Relaxed structures: P63/mmc Co(10-10) on P4/nmm PbBrF(001)

5 cells of Co(10-10) on 3 of PbBrF(001), with [0001] along [100]; the film is strained by +4.3% and +1.6% in the plane and −3.2% along its normal. The learned potential PET-MAD placed the film on the substrate, for up to three pairs of terminations. DFT then relaxed up to 6 Å on each side of the interface, with the rest of the substrate held and the rest of the film rigid, and the same atoms of each slab alone.

The interface (Br18Co60F18Pb18), relaxed in r2SCAN+rVV10:
114
Lattice="4.1742 0 0 0 12.5228 0 0 0 48" pbc="T T F"
Br 2.091 0.005 6.977
Br 2.091 4.18 6.977
Br 2.091 8.354 6.977
Pb 4.17 2.081 8.253
Pb 4.17 6.255 8.253
Pb 4.17 10.43 8.253
F 0.002 0.003 9.717
F 2.092 2.089 9.714
F 0.002 4.177 9.717
F 2.092 6.263 9.714
F 0.002 8.352 9.717
F 2.092 10.438 9.714
Pb 2.087 0.002 11.174
Pb 2.087 4.176 11.174
Pb 2.087 8.35 11.174
Br 0 2.087 12.385
Br 0 6.261 12.385
Br 0 10.436 12.385
Br 2.087 0 14.645
Br 2.087 4.174 14.645
Br 2.087 8.348 14.645
Pb 0 2.087 15.838
Pb 0 6.261 15.838
Pb 0 10.436 15.838
F 0 0 17.29
F 2.087 2.087 17.29
F 0 4.174 17.29
F 2.087 6.261 17.29
F 0 8.348 17.29
F 2.087 10.436 17.29
Pb 2.087 0 18.742
Pb 2.087 4.174 18.742
Pb 2.087 8.348 18.742
Br 0 2.087 19.935
Br 0 6.261 19.935
Br 0 10.436 19.935
Br 2.087 0 22.195
Br 2.087 4.174 22.195
Br 2.087 8.348 22.195
Pb 4.173 6.262 23.073
Pb 4.173 1.897 23.605
Pb 4.174 10.625 23.611
F 2.087 6.263 24.767
F 0 0 24.912
F 2.087 2.238 24.925
F 4.173 4.233 24.88
F 4.174 8.29 24.883
F 2.087 10.282 24.93
Pb 2.086 4.261 26.066
Pb 2.087 8.262 26.072
Br 0 6.26 27.611
Br 4.171 2.536 27.843
Br 4.171 9.991 27.844
Pb 2.086 0.001 27.987
Co 4.17 1.214 30.016
Co 4.17 6.264 30.046
Co 4.17 11.314 30.017
Co 4.17 3.761 30.062
Co 4.17 8.766 30.063
Co 2.082 0.002 30.684
Co 2.083 2.502 30.694
Co 2.083 5.009 30.68
Co 2.083 7.518 30.68
Co 2.083 10.025 30.694
Co 4.169 0.003 32.134
Co 4.169 2.513 32.063
Co 4.17 5.009 32.092
Co 4.17 7.518 32.092
Co 4.17 10.015 32.064
Co 2.082 6.264 32.74
Co 2.082 1.264 32.751
Co 2.082 3.758 32.754
Co 2.082 8.769 32.754
Co 2.082 11.264 32.751
Co 4.169 1.259 34.186
Co 4.169 3.756 34.186
Co 4.169 6.264 34.184
Co 4.169 8.771 34.186
Co 4.169 11.269 34.186
Co 2.082 0.002 34.848
Co 2.082 2.511 34.855
Co 2.082 5.014 34.851
Co 2.082 7.513 34.851
Co 2.082 10.016 34.855
Co 4.169 0.002 36.266
Co 4.169 2.507 36.266
Co 4.169 5.011 36.266
Co 4.169 7.516 36.266
Co 4.169 10.021 36.266
Co 2.082 1.255 36.955
Co 2.082 3.759 36.955
Co 2.082 6.264 36.955
Co 2.082 8.768 36.955
Co 2.082 11.273 36.955
Co 4.169 1.255 38.333
Co 4.169 3.759 38.333
Co 4.169 6.264 38.333
Co 4.169 8.768 38.333
Co 4.169 11.273 38.333
Co 2.082 0.002 39.022
Co 2.082 2.507 39.022
Co 2.082 5.011 39.022
Co 2.082 7.516 39.022
Co 2.082 10.021 39.022
Co 4.169 0.002 40.4
Co 4.169 2.507 40.4
Co 4.169 5.011 40.4
Co 4.169 7.516 40.4
Co 4.169 10.021 40.4
Co 2.082 1.255 41.089
Co 2.082 3.759 41.089
Co 2.082 6.264 41.089
Co 2.082 8.768 41.089
Co 2.082 11.273 41.089

The strained slab of P63/mmc Co(10-10) alone (Co60), relaxed in r2SCAN+rVV10:
60
Lattice="4.1742 0 0 0 12.5228 0 0 0 25.6" pbc="T T F"
Co 4.169 1.254 7.34
Co 4.169 3.759 7.34
Co 4.169 6.263 7.34
Co 4.169 8.768 7.34
Co 4.169 11.273 7.34
Co 2.082 0.002 7.882
Co 2.082 2.507 7.882
Co 2.082 5.011 7.882
Co 2.082 7.516 7.882
Co 2.082 10.02 7.882
Co 4.169 0.002 9.333
Co 4.169 2.507 9.333
Co 4.169 5.011 9.333
Co 4.169 7.516 9.333
Co 4.169 10.02 9.333
Co 2.082 1.254 9.971
Co 2.082 3.759 9.971
Co 2.082 6.263 9.971
Co 2.082 8.768 9.971
Co 2.082 11.273 9.971
Co 4.169 1.254 11.426
Co 4.169 3.759 11.426
Co 4.169 6.263 11.426
Co 4.169 8.768 11.426
Co 4.169 11.273 11.426
Co 2.082 0.002 12.074
Co 2.082 2.507 12.074
Co 2.082 5.011 12.074
Co 2.082 7.516 12.074
Co 2.082 10.02 12.074
Co 4.169 0.002 13.489
Co 4.169 2.507 13.489
Co 4.169 5.011 13.489
Co 4.169 7.516 13.489
Co 4.169 10.02 13.489
Co 2.082 1.254 14.178
Co 2.082 3.759 14.178
Co 2.082 6.263 14.178
Co 2.082 8.768 14.178
Co 2.082 11.273 14.178
Co 4.169 1.254 15.556
Co 4.169 3.759 15.556
Co 4.169 6.263 15.556
Co 4.169 8.768 15.556
Co 4.169 11.273 15.556
Co 2.082 0.002 16.245
Co 2.082 2.507 16.245
Co 2.082 5.011 16.245
Co 2.082 7.516 16.245
Co 2.082 10.02 16.245
Co 4.169 0.002 17.624
Co 4.169 2.507 17.624
Co 4.169 5.011 17.624
Co 4.169 7.516 17.624
Co 4.169 10.02 17.624
Co 2.082 1.254 18.313
Co 2.082 3.759 18.313
Co 2.082 6.263 18.313
Co 2.082 8.768 18.313
Co 2.082 11.273 18.313
